Relaxed structures from a DFT study of an adatom of O on free-standing monolayer InSe

They can include metastable forms and reference structures, such as a clean host or a free molecule. Learned potentials proposed many of the starting structures, and made any amorphous part.

A slab (In72OSe72), relaxed in r2SCAN+rVV10:
145
Lattice="24.0428 0 0 -12.0214 20.8217 0 0 0 21" pbc="T T F"
Se 7.998 2.322 7.634
Se 12.007 2.32 7.613
Se 16.015 2.321 7.609
Se 20.025 2.323 7.627
Se -2.001 5.786 7.622
Se 10.006 5.79 7.628
Se 14.01 5.794 7.61
Se 18.022 5.793 7.608
Se 0.011 9.241 7.634
Se 4.012 9.245 7.64
Se -4.002 9.258 7.603
Se 8.013 9.256 7.641
Se 12.011 9.264 7.625
Se 16.018 9.265 7.609
Se -6 12.724 7.6
Se -1.989 12.718 7.615
Se 2.018 12.719 7.627
Se 6.022 12.727 7.64
Se 14.012 12.737 7.628
Se -8.011 16.201 7.647
Se -3.992 16.189 7.613
Se 0.015 16.19 7.618
Se 4.024 16.196 7.635
Se -1.996 19.66 7.604
Se 2.006 19.663 7.606
Se 6.013 19.667 7.626
Se -0.009 2.281 7.744
Se 3.993 2.303 7.685
Se 2.002 5.762 7.665
Se 6.003 5.774 7.655
Se 10.023 12.739 7.65
Se 8.032 16.211 7.662
Se 12.026 16.217 7.682
Se -10.029 19.675 7.741
Se -6.01 19.663 7.651
Se 10.046 19.694 7.744
In 8.036 0.002 8.891
In 12.026 0.002 8.88
In 16.022 0.008 8.886
In 20.006 0.026 8.929
In 6.005 3.466 8.941
In 10.01 3.476 8.901
In 14.012 3.479 8.884
In 18.014 3.482 8.889
In 22.003 3.491 8.929
In -0.006 6.933 8.921
In 4.003 6.938 8.928
In 8.008 6.942 8.917
In 12.013 6.949 8.897
In 16.017 6.95 8.882
In 20.029 6.946 8.882
In -6.009 10.41 8.876
In -2 10.404 8.892
In 2.009 10.408 8.909
In 6.01 10.413 8.915
In 10.015 10.419 8.914
In 14.019 10.419 8.896
In -8.003 13.867 8.885
In -3.996 13.872 8.886
In 0.012 13.877 8.895
In 4.015 13.882 8.909
In 8.017 13.89 8.925
In 12.024 13.891 8.935
In -5.986 17.339 8.905
In -1.99 17.35 8.888
In 2.013 17.356 8.894
In 6.016 17.364 8.921
In 2.002 3.468 8.975
In -10.002 17.336 8.963
In 10.02 17.357 8.973
In -7.99 20.818 8.965
In -12.002 20.814 9.068
In 8.085 0.001 11.671
In 12.036 0.004 11.664
In 15.999 0.012 11.67
In 19.942 0.032 11.706
In 5.99 3.454 11.728
In 10.007 3.477 11.686
In 14.005 3.484 11.668
In 17.996 3.493 11.674
In 21.967 3.544 11.706
In -0.009 6.939 11.708
In 4.002 6.941 11.712
In 8.006 6.939 11.702
In 12.01 6.95 11.682
In 16.009 6.954 11.666
In 20.012 6.966 11.666
In -6.007 10.402 11.66
In -1.998 10.403 11.677
In 2.01 10.41 11.693
In 6.01 10.413 11.7
In 10.016 10.422 11.699
In 14.016 10.42 11.681
In -7.979 13.824 11.665
In -3.984 13.859 11.672
In 0.016 13.875 11.679
In 4.014 13.881 11.694
In 8.015 13.89 11.71
In 12.027 13.91 11.722
In -9.935 17.272 11.746
In -5.943 17.316 11.686
In -1.973 17.346 11.674
In 2.015 17.355 11.679
In 6.01 17.363 11.708
In -7.9 20.793 11.748
In 1.974 3.465 11.757
In 10.008 17.383 11.755
In 23.875 0.1 11.861
Se 12.014 2.315 12.947
Se 16 2.325 12.947
Se 14.015 5.793 12.95
Se 18.01 5.807 12.944
Se 16.026 9.264 12.943
Se 3.988 2.287 13.016
Se 8.019 2.302 12.97
Se 19.98 2.349 12.976
Se -0.099 2.453 13.034
Se -2.047 5.845 12.983
Se 1.999 5.799 12.997
Se 6.006 5.779 12.985
Se 10.016 5.787 12.967
Se -4.013 9.266 12.952
Se 0.002 9.26 12.966
Se 4.009 9.258 12.979
Se 8.015 9.257 12.973
Se 12.021 9.26 12.964
Se -5.979 12.695 12.954
Se -1.984 12.713 12.952
Se 2.011 12.723 12.966
Se 6.012 12.724 12.977
Se 10.023 12.734 12.981
Se 14.04 12.729 12.964
Se -7.91 16.104 12.974
Se -3.951 16.163 12.962
Se 0.021 16.187 12.954
Se 4.006 16.194 12.967
Se 8.002 16.194 12.997
Se 12.036 16.225 13.012
Se -5.877 19.622 12.977
Se -1.958 19.655 12.958
Se 1.995 19.667 12.956
Se 5.942 19.676 12.984
Se 9.853 19.683 13.034
Se -9.481 19.357 13.332
O -10.995 20.236 13.4

A slab (In72OSe72, charge +2), relaxed in HSE06:
145
Lattice="24.2335 0 0 -12.1167 20.9868 0 0 0 21" pbc="T T F"
Se 12.108 2.327 7.642
Se 16.14 2.329 7.643
Se 20.154 2.318 7.646
Se 10.094 5.824 7.649
Se 18.155 5.83 7.632
Se -4.042 9.339 7.63
Se -2.008 12.82 7.648
Se -2.002 19.804 7.635
Se 2.024 19.81 7.644
Se 8.093 2.317 7.672
Se -2.053 5.839 7.673
Se 6.077 5.816 7.73
Se 14.121 5.83 7.657
Se 0 9.34 7.665
Se 4.045 9.34 7.678
Se 8.076 9.325 7.661
Se 12.105 9.329 7.677
Se 16.147 9.334 7.664
Se -6.051 12.83 7.659
Se 2.029 12.819 7.653
Se 6.063 12.822 7.668
Se 10.096 12.83 7.697
Se 14.128 12.838 7.693
Se -8.071 16.334 7.693
Se -4.022 16.314 7.658
Se 0.012 16.31 7.656
Se 4.051 16.313 7.672
Se 8.087 16.328 7.701
Se 12.113 16.338 7.719
Se -6.039 19.799 7.682
Se 6.06 19.815 7.661
Se 10.103 19.83 7.738
Se -10.112 19.817 7.773
Se -0.054 2.282 7.863
Se 4.05 2.276 7.875
Se 2.01 5.82 7.875
In 16.149 -0.002 8.899
In 20.159 0.003 8.944
In 10.12 3.501 8.918
In 14.124 3.491 8.897
In 18.138 3.506 8.903
In 22.09 3.525 8.935
In -0.091 7.05 8.934
In 4.099 7.049 8.943
In 8.128 7.016 8.936
In 12.109 6.99 8.913
In 16.143 6.994 8.898
In 20.135 7.026 8.9
In -6.057 10.496 8.899
In -2.041 10.505 8.91
In 2.017 10.514 8.926
In 6.08 10.507 8.932
In 10.089 10.492 8.929
In 14.129 10.493 8.916
In -8.064 13.987 8.916
In -4.022 13.983 8.908
In 0.009 13.984 8.911
In 4.042 13.985 8.923
In 8.069 13.991 8.937
In 12.11 13.995 8.948
In -6.022 17.46 8.935
In -1.999 17.48 8.909
In 2.026 17.485 8.908
In 6.053 17.493 8.932
In -3.994 20.959 8.912
In 0.011 20.98 8.894
In 1.993 3.448 8.97
In 6.139 3.488 8.965
In 10.086 17.486 8.975
In 14.145 17.452 8.975
In -8.037 20.862 9.015
In 12.1 20.894 9.076
In 16.132 0.002 11.699
In 20.103 0.006 11.742
In 10.122 3.503 11.718
In 14.12 3.496 11.7
In 18.121 3.515 11.704
In 22.045 3.585 11.731
In 8.126 7.011 11.734
In 12.108 6.992 11.716
In 16.136 6.998 11.701
In 20.117 7.048 11.697
In -0.093 7.053 11.744
In -6.058 10.495 11.701
In -2.04 10.503 11.711
In 2.018 10.514 11.726
In 6.079 10.505 11.731
In 10.088 10.491 11.732
In 14.128 10.495 11.72
In -8.046 13.962 11.717
In -4.008 13.969 11.711
In 0.014 13.98 11.713
In 4.04 13.983 11.724
In 8.064 13.987 11.74
In -5.973 17.437 11.735
In -1.978 17.475 11.712
In 2.029 17.484 11.709
In 6.044 17.491 11.735
In -3.923 20.958 11.708
In 0.031 20.982 11.694
In 1.966 3.428 11.848
In 6.122 3.469 11.776
In 4.098 7.047 11.755
In 12.107 14.003 11.753
In 14.184 17.399 11.774
In 10.068 17.498 11.777
In -7.899 20.803 11.812
In 24.013 0.035 11.868
Se 2.006 5.848 12.844
Se 4.05 2.25 12.907
Se 16.154 9.33 12.947
Se 8.126 2.297 12.991
Se 12.12 2.321 12.964
Se 16.127 2.333 12.957
Se 20.11 2.346 13
Se -0.17 2.45 12.962
Se 6.082 5.82 12.968
Se 10.107 5.82 12.998
Se 14.127 5.827 12.952
Se 18.145 5.84 12.968
Se -2.102 5.897 12.979
Se -4.052 9.347 12.98
Se 8.076 9.324 13.003
Se 12.112 9.323 12.965
Se -0.007 9.356 12.985
Se 4.041 9.352 12.992
Se -6.032 12.809 12.964
Se -1.999 12.812 12.975
Se 2.024 12.822 12.988
Se 6.051 12.818 12.994
Se 10.089 12.821 12.981
Se 14.146 12.83 12.963
Se -7.994 16.271 12.998
Se -3.971 16.282 12.984
Se 0.025 16.305 12.967
Se 4.034 16.311 12.973
Se 8.053 16.31 12.995
Se 12.108 16.333 13.015
Se -5.848 19.749 13.037
Se -1.943 19.799 12.982
Se 2.023 19.814 12.963
Se 5.996 19.82 12.993
Se 9.929 19.804 13.075
O -10.93 20.616 13.308
Se -9.595 19.496 13.37

A slab (In72OSe72, charge -1, net moment 1 μB), relaxed in r2SCAN+rVV10:
145
Lattice="24.0428 0 0 -12.0214 20.8217 0 0 0 21" pbc="T T F"
Se 7.999 2.321 7.617
Se 12.008 2.32 7.596
Se 16.017 2.32 7.595
Se 20.025 2.322 7.611
Se -2.001 5.782 7.61
Se 2.001 5.764 7.647
Se 6.003 5.774 7.639
Se 10.006 5.791 7.611
Se 14.011 5.794 7.595
Se 18.022 5.794 7.595
Se 0.01 9.241 7.619
Se 4.013 9.246 7.625
Se -4.001 9.255 7.589
Se 8.014 9.257 7.626
Se 12.012 9.264 7.611
Se 16.018 9.266 7.596
Se -5.999 12.722 7.586
Se -1.988 12.717 7.601
Se 2.019 12.718 7.612
Se 6.023 12.728 7.625
Se 10.025 12.74 7.64
Se 14.012 12.737 7.617
Se -8.008 16.197 7.629
Se -3.991 16.188 7.598
Se 0.016 16.189 7.601
Se 4.026 16.196 7.62
Se 8.033 16.211 7.647
Se -6.009 19.661 7.629
Se -1.994 19.659 7.586
Se 2.007 19.662 7.589
Se 6.014 19.666 7.61
Se -0.008 2.277 7.735
Se 3.993 2.304 7.666
Se 12.025 16.217 7.668
Se -10.027 19.672 7.727
Se 10.046 19.693 7.736
In 8.035 0 8.87
In 12.026 0.002 8.862
In 16.023 0.006 8.869
In 20.005 0.026 8.915
In 6.004 3.465 8.924
In 10.01 3.476 8.883
In 14.013 3.479 8.869
In 18.015 3.482 8.875
In 22.005 3.487 8.915
In -0.005 6.933 8.906
In 4.003 6.937 8.911
In 8.009 6.942 8.901
In 12.012 6.948 8.881
In 16.017 6.95 8.869
In 20.03 6.944 8.869
In -6.008 10.408 8.862
In -1.999 10.404 8.878
In 2.01 10.407 8.894
In 6.011 10.413 8.9
In 10.016 10.419 8.901
In 14.018 10.418 8.883
In -8.001 13.865 8.871
In -3.996 13.872 8.872
In 0.012 13.876 8.88
In 4.016 13.881 8.894
In 8.017 13.89 8.912
In 12.025 13.894 8.925
In -9.998 17.333 8.948
In -5.987 17.339 8.887
In -1.988 17.349 8.871
In 2.014 17.355 8.878
In 6.018 17.363 8.907
In -7.988 20.818 8.944
In 2.003 3.471 8.959
In 10.019 17.356 8.961
In -11.996 20.809 9.062
In 12.033 0.005 11.649
In -6.006 10.4 11.649
In 8.083 0.001 11.652
In 15.998 0.012 11.656
In 19.939 0.034 11.695
In 1.975 3.466 11.743
In 5.988 3.455 11.714
In 10.008 3.475 11.671
In 14.006 3.483 11.656
In 17.998 3.492 11.663
In 21.965 3.539 11.695
In -0.008 6.94 11.696
In 4.003 6.94 11.698
In 8.006 6.941 11.689
In 12.011 6.949 11.669
In 16.01 6.954 11.656
In 20.013 6.963 11.656
In -1.998 10.403 11.666
In 2.01 10.409 11.681
In 6.012 10.413 11.688
In 10.016 10.423 11.689
In 14.017 10.42 11.671
In -7.977 13.822 11.653
In -3.985 13.86 11.66
In 0.016 13.875 11.667
In 4.014 13.88 11.682
In 8.015 13.89 11.699
In 12.027 13.914 11.715
In -9.939 17.275 11.735
In -5.945 17.315 11.671
In -1.972 17.346 11.66
In 2.015 17.354 11.666
In 6.01 17.363 11.697
In 10.009 17.383 11.745
In -7.907 20.799 11.731
In 23.891 0.089 11.861
Se 12.014 2.314 12.934
Se 16 2.325 12.934
Se 14.015 5.792 12.938
Se 18.01 5.806 12.934
Se -4.012 9.264 12.941
Se 16.027 9.263 12.934
Se -5.978 12.693 12.944
Se -1.984 12.714 12.941
Se -3.951 16.165 12.948
Se 0.021 16.187 12.941
Se -1.961 19.656 12.943
Se 1.993 19.668 12.941
Se 3.988 2.291 13.006
Se 8.019 2.3 12.954
Se 19.979 2.349 12.97
Se -0.097 2.45 13.019
Se -2.045 5.842 12.972
Se 2 5.799 12.985
Se 6.007 5.779 12.972
Se 10.016 5.785 12.953
Se 0.002 9.26 12.955
Se 4.01 9.258 12.966
Se 8.015 9.257 12.963
Se 12.022 9.258 12.953
Se 2.011 12.723 12.955
Se 6.011 12.724 12.966
Se 10.023 12.735 12.972
Se 14.041 12.73 12.954
Se -7.911 16.103 12.959
Se 4.005 16.194 12.955
Se 8.001 16.194 12.986
Se 12.035 16.228 13.007
Se -5.881 19.625 12.959
Se 5.94 19.675 12.972
Se 9.851 19.686 13.02
Se -9.47 19.354 13.327
O -10.993 20.223 13.414

A slab (In72OSe72, charge -1, net moment 1 μB), relaxed in r2SCAN+rVV10:
145
Lattice="24.0428 0 0 -12.0214 20.8217 0 0 0 21" pbc="T T F"
Se 7.998 2.319 7.618
Se 12.007 2.318 7.597
Se 16.016 2.318 7.595
Se 20.024 2.32 7.611
Se -2.001 5.78 7.61
Se 2.001 5.761 7.647
Se 6.003 5.771 7.64
Se 10.006 5.788 7.612
Se 14.011 5.791 7.595
Se 18.022 5.791 7.595
Se 0.01 9.238 7.619
Se 4.012 9.243 7.624
Se -4.002 9.253 7.589
Se 8.013 9.254 7.625
Se 12.011 9.261 7.61
Se 16.018 9.263 7.595
Se -6 12.72 7.586
Se -1.989 12.714 7.601
Se 2.018 12.715 7.612
Se 6.023 12.725 7.623
Se 10.024 12.737 7.638
Se 14.012 12.735 7.616
Se -8.009 16.195 7.629
Se -3.992 16.185 7.599
Se 0.015 16.186 7.601
Se 4.025 16.193 7.619
Se 8.032 16.208 7.646
Se -6.008 19.659 7.63
Se -1.994 19.657 7.587
Se 2.007 19.66 7.59
Se 6.014 19.664 7.609
Se -0.009 2.276 7.735
Se 3.992 2.301 7.668
Se 12.024 16.214 7.667
Se -10.027 19.67 7.727
Se 10.046 19.691 7.734
In 12.026 0 8.863
In 16.023 0.004 8.869
In 20.005 0.023 8.914
In 6.003 3.462 8.925
In 10.01 3.474 8.884
In 14.012 3.477 8.869
In 18.014 3.48 8.875
In 22.003 3.485 8.915
In -0.005 6.93 8.907
In 4.002 6.935 8.912
In 8.008 6.939 8.901
In 12.012 6.946 8.881
In 16.016 6.947 8.869
In 20.03 6.943 8.869
In -6.008 10.406 8.862
In -2 10.401 8.878
In 2.009 10.404 8.894
In 6.011 10.41 8.899
In 10.015 10.416 8.9
In 14.018 10.416 8.882
In -8.002 13.863 8.87
In -3.996 13.869 8.872
In 0.012 13.874 8.879
In 4.015 13.879 8.893
In 8.017 13.888 8.91
In 12.024 13.891 8.923
In -10 17.331 8.946
In -5.987 17.337 8.888
In -1.989 17.347 8.872
In 2.013 17.352 8.878
In 6.017 17.361 8.906
In -7.987 20.815 8.947
In -3.986 20.819 8.872
In 2.002 3.468 8.96
In 10.019 17.353 8.959
In -11.997 20.807 9.061
In 12.034 0.003 11.65
In 18.035 10.398 11.648
In 8.084 -0.002 11.654
In 15.998 0.009 11.656
In 19.938 0.031 11.694
In 1.974 3.463 11.744
In 5.987 3.451 11.716
In 10.007 3.473 11.672
In 14.005 3.481 11.656
In 17.997 3.489 11.663
In 21.963 3.537 11.695
In -0.009 6.936 11.697
In 4.002 6.937 11.699
In 8.005 6.938 11.689
In 12.01 6.947 11.669
In 16.009 6.951 11.656
In 20.012 6.961 11.656
In -1.999 10.401 11.666
In 2.009 10.406 11.681
In 6.011 10.41 11.687
In 10.015 10.42 11.688
In 14.017 10.418 11.67
In -7.978 13.82 11.652
In -3.985 13.857 11.66
In 0.015 13.872 11.666
In 4.013 13.878 11.68
In 8.014 13.887 11.697
In 12.026 13.911 11.714
In -9.941 17.27 11.733
In -5.945 17.313 11.672
In -1.973 17.343 11.661
In 2.014 17.352 11.666
In 6.009 17.36 11.695
In 10.009 17.38 11.743
In -7.907 20.795 11.734
In 23.891 0.085 11.86
Se 12.014 2.312 12.935
Se 16 2.322 12.935
Se 14.014 5.79 12.938
Se 18.01 5.803 12.934
Se -4.013 9.262 12.941
Se 16.026 9.261 12.934
Se -5.979 12.691 12.943
Se -1.985 12.711 12.941
Se -3.952 16.162 12.948
Se 0.02 16.184 12.942
Se -1.96 19.653 12.945
Se 1.994 19.665 12.941
Se 3.987 2.288 13.007
Se 8.019 2.298 12.955
Se 19.978 2.346 12.97
Se -0.099 2.446 13.019
Se -2.046 5.84 12.972
Se 1.999 5.796 12.986
Se 6.006 5.776 12.973
Se 10.016 5.783 12.953
Se 0.002 9.258 12.955
Se 4.01 9.255 12.965
Se 8.014 9.254 12.962
Se 12.021 9.256 12.952
Se 2.011 12.72 12.954
Se 6.011 12.722 12.965
Se 10.022 12.732 12.971
Se 14.04 12.727 12.953
Se -7.913 16.101 12.96
Se 4.004 16.191 12.954
Se 8 16.191 12.984
Se 12.034 16.224 13.006
Se -5.88 19.623 12.96
Se 5.94 19.672 12.971
Se 9.85 19.683 13.019
Se -9.472 19.348 13.328
O -10.994 20.219 13.414

A slab (In72OSe72, charge -2), relaxed in r2SCAN+rVV10:
145
Lattice="24.0428 0 0 -12.0214 20.8217 0 0 0 21" pbc="T T F"
Se 0.007 2.335 7.324
Se 16.023 2.315 7.334
Se 20.034 2.298 7.344
Se -2.01 5.795 7.336
Se 14.017 5.794 7.343
Se 18.025 5.79 7.337
Se -4.016 9.262 7.343
Se 16.018 9.272 7.347
Se -6.015 12.735 7.344
Se -2 12.719 7.348
Se -7.991 16.211 7.321
Se 2.003 19.658 7.339
Se 7.998 2.315 7.38
Se 12.012 2.319 7.35
Se 6 5.749 7.394
Se 2.013 5.753 7.391
Se 10.011 5.785 7.367
Se 0.004 9.241 7.356
Se 4.009 9.23 7.377
Se 8.01 9.244 7.375
Se 12.016 9.266 7.358
Se 2.007 12.711 7.363
Se 6.01 12.713 7.37
Se 10.02 12.733 7.386
Se 14.01 12.756 7.369
Se -4.001 16.202 7.36
Se 0 16.191 7.361
Se 4.01 16.185 7.362
Se 8.027 16.197 7.403
Se 12.016 16.233 7.394
Se -2.01 19.661 7.353
Se 6.012 19.657 7.359
Se 10.04 19.651 7.394
Se 3.992 2.221 7.532
Se -6.074 19.686 7.496
Se -10.083 19.674 7.588
In 16.036 -0.001 8.613
In -1.978 3.456 8.608
In 10.005 3.466 8.639
In 14.028 3.475 8.612
In 18.045 3.464 8.606
In -4.005 6.941 8.613
In -0.003 6.916 8.633
In 7.998 6.927 8.649
In 12.018 6.953 8.627
In 16.029 6.954 8.612
In -6.015 10.432 8.62
In -2.005 10.403 8.619
In 2.001 10.394 8.637
In 6.006 10.402 8.647
In 10.015 10.422 8.644
In 14.019 10.448 8.628
In -8.015 13.939 8.625
In -4.012 13.885 8.621
In -0.002 13.873 8.628
In 4.009 13.874 8.64
In -2.01 17.35 8.639
In 2.008 17.349 8.626
In 6.018 17.35 8.646
In 0 20.817 8.613
In 8.052 20.799 8.636
In 1.951 3.43 8.7
In 5.993 3.439 8.704
In 3.997 6.913 8.666
In 8.013 13.886 8.656
In 12.019 13.948 8.662
In -6.032 17.321 8.67
In 10.044 17.377 8.708
In -4.013 20.818 8.652
In 23.961 0.092 8.912
In -9.984 17.292 8.852
In -8.107 20.74 8.898
In 8.116 0.005 11.423
In 16.039 0 11.395
In -1.963 3.42 11.391
In 10.018 3.474 11.424
In 14.034 3.481 11.395
In 18.043 3.469 11.388
In -4.004 6.939 11.396
In -0.007 6.906 11.421
In 3.99 6.9 11.45
In 8.002 6.935 11.434
In 12.025 6.96 11.411
In 16.031 6.96 11.396
In -6.023 10.447 11.403
In -2.007 10.396 11.404
In 1.996 10.388 11.422
In 5.999 10.393 11.431
In 10.015 10.428 11.428
In 14.024 10.458 11.411
In -4.011 13.874 11.407
In -0.005 13.867 11.413
In 4.003 13.869 11.425
In 8.004 13.868 11.439
In -8.043 14.005 11.411
In 12.027 13.966 11.449
In -2.006 17.346 11.425
In 2.004 17.347 11.411
In 6 17.352 11.431
In 0.041 20.819 11.395
In 8.038 20.807 11.42
In 1.932 3.38 11.491
In 5.995 3.447 11.484
In -6.03 17.315 11.457
In 9.997 17.354 11.508
In -10.244 17.87 11.647
In -7.934 20.714 11.72
In 12.213 20.458 11.767
Se -0.068 2.281 12.729
Se 8.048 2.312 12.726
Se 12.04 2.316 12.672
Se 16.028 2.321 12.666
Se 20.022 2.323 12.664
Se -2.027 5.773 12.668
Se 1.985 5.762 12.71
Se 6.018 5.788 12.731
Se 10.03 5.794 12.692
Se 14.03 5.794 12.673
Se 18.023 5.79 12.664
Se -0.012 9.237 12.686
Se 3.995 9.236 12.703
Se -4.024 9.261 12.669
Se 8.014 9.251 12.702
Se 12.03 9.267 12.687
Se 16.023 9.269 12.674
Se -2.004 12.705 12.681
Se 1.995 12.707 12.69
Se 5.99 12.7 12.707
Se 10.016 12.723 12.702
Se -6.034 12.754 12.666
Se 14.033 12.755 12.685
Se -3.978 16.161 12.702
Se 0.007 16.179 12.684
Se 3.987 16.181 12.696
Se 7.954 16.158 12.724
Se -8.084 16.275 12.681
Se -1.912 19.657 12.705
Se 2.024 19.662 12.682
Se 5.983 19.669 12.688
Se 4.007 2.339 12.78
Se 11.97 16.194 12.8
Se -5.761 19.601 12.767
Se 9.876 19.621 12.826
O -10.7 20.597 13.596
Se -9.273 19.567 13.679

A slab (In72OSe72, charge -2, net moment 2 μB), relaxed in r2SCAN+rVV10:
145
Lattice="24.0428 0 0 -12.0214 20.8217 0 0 0 21" pbc="T T F"
Se 0.005 2.31 7.522
Se 8.002 2.32 7.495
Se 12.015 2.319 7.469
Se 16.024 2.315 7.461
Se 20.032 2.302 7.471
Se -2.006 5.792 7.463
Se 2.012 5.753 7.517
Se 6.002 5.754 7.518
Se 10.011 5.789 7.486
Se 14.018 5.795 7.464
Se 18.027 5.79 7.46
Se 0.009 9.238 7.484
Se 4.013 9.233 7.501
Se 8.013 9.247 7.499
Se -4.011 9.263 7.462
Se 12.016 9.267 7.483
Se 16.019 9.272 7.467
Se -6.009 12.734 7.46
Se -1.994 12.718 7.469
Se 2.015 12.713 7.487
Se 6.02 12.718 7.501
Se 10.022 12.736 7.516
Se 14.01 12.751 7.487
Se -7.999 16.216 7.475
Se -3.993 16.198 7.473
Se 0.01 16.19 7.481
Se 4.022 16.189 7.493
Se 8.035 16.203 7.537
Se 12.018 16.227 7.538
Se -1.996 19.66 7.465
Se 2.016 19.659 7.461
Se 6.025 19.659 7.491
Se 3.996 2.249 7.614
Se -10.047 19.677 7.631
Se -6.039 19.679 7.57
Se 10.052 19.662 7.574
In 16.037 0.002 8.741
In 14.025 3.478 8.736
In 18.034 3.472 8.736
In 22.031 3.475 8.749
In -4.009 6.947 8.736
In 16.026 6.954 8.734
In -6.013 10.426 8.738
In -2.001 10.403 8.744
In -8.01 13.907 8.744
In -4.003 13.881 8.741
In 0.011 20.819 8.732
In 8.033 0.002 8.759
In 20.047 0.001 8.782
In 6.005 3.447 8.819
In 1.983 3.451 8.837
In 10.013 3.472 8.759
In -0.002 6.921 8.765
In 4.003 6.922 8.791
In 8.005 6.931 8.773
In 12.019 6.951 8.751
In 2.006 10.398 8.764
In 6.01 10.403 8.776
In 10.015 10.417 8.772
In 14.021 10.436 8.753
In 0.006 13.873 8.752
In 4.014 13.875 8.769
In 8.015 13.884 8.791
In 12.024 13.917 8.795
In -5.999 17.333 8.781
In -1.997 17.351 8.755
In 2.014 17.352 8.754
In 6.019 17.354 8.784
In -9.995 17.327 8.881
In 10.033 17.359 8.857
In -8.049 20.766 8.935
In -0.014 0.037 8.955
In 8.121 0.009 11.537
In 12.064 0.002 11.519
In 16.034 0.006 11.527
In 10.018 3.476 11.548
In 14.026 3.482 11.523
In 18.025 3.478 11.523
In 22.018 3.478 11.528
In -4.017 6.956 11.522
In 12.021 6.956 11.54
In 16.024 6.959 11.522
In -6.02 10.438 11.525
In -2.003 10.399 11.533
In 14.021 10.443 11.541
In -8.03 13.945 11.529
In -4 13.871 11.53
In 0.004 13.869 11.54
In -1.993 17.345 11.544
In 2.01 17.349 11.542
In 20.029 0.007 11.566
In 1.948 3.408 11.624
In 5.995 3.437 11.605
In -0.005 6.917 11.556
In 3.994 6.911 11.578
In 8.006 6.931 11.562
In 2.003 10.394 11.553
In 6.003 10.396 11.564
In 10.016 10.419 11.559
In 4.008 13.872 11.558
In 8.006 13.874 11.578
In 12.03 13.937 11.584
In -5.994 17.319 11.567
In 6.004 17.352 11.572
In 9.996 17.353 11.649
In -10.166 17.648 11.675
In -7.908 20.725 11.743
In 12.078 20.654 11.784
Se -0.101 2.344 12.845
Se 8.042 2.307 12.847
Se 12.034 2.315 12.802
Se 16.02 2.323 12.801
Se 20.005 2.336 12.817
Se -2.038 5.802 12.812
Se 1.99 5.768 12.85
Se 10.028 5.789 12.825
Se 14.027 5.793 12.803
Se 18.02 5.797 12.795
Se -0.007 9.243 12.818
Se 4.001 9.238 12.838
Se 8.015 9.247 12.834
Se -4.024 9.268 12.801
Se 12.029 9.263 12.822
Se 16.026 9.269 12.802
Se -6.023 12.746 12.796
Se -1.999 12.709 12.81
Se 2 12.711 12.824
Se 5.999 12.705 12.843
Se 10.022 12.724 12.837
Se 14.038 12.744 12.823
Se -8.048 16.237 12.786
Se -3.973 16.164 12.826
Se 0.011 16.183 12.814
Se 3.994 16.185 12.832
Se -1.92 19.657 12.823
Se 2.024 19.665 12.812
Se 5.982 19.673 12.83
Se 3.997 2.294 12.892
Se 6.012 5.774 12.852
Se 7.966 16.167 12.873
Se 11.993 16.197 12.923
Se -5.789 19.614 12.867
Se 9.898 19.646 12.932
Se -9.382 19.45 13.54
O -10.77 20.538 13.514
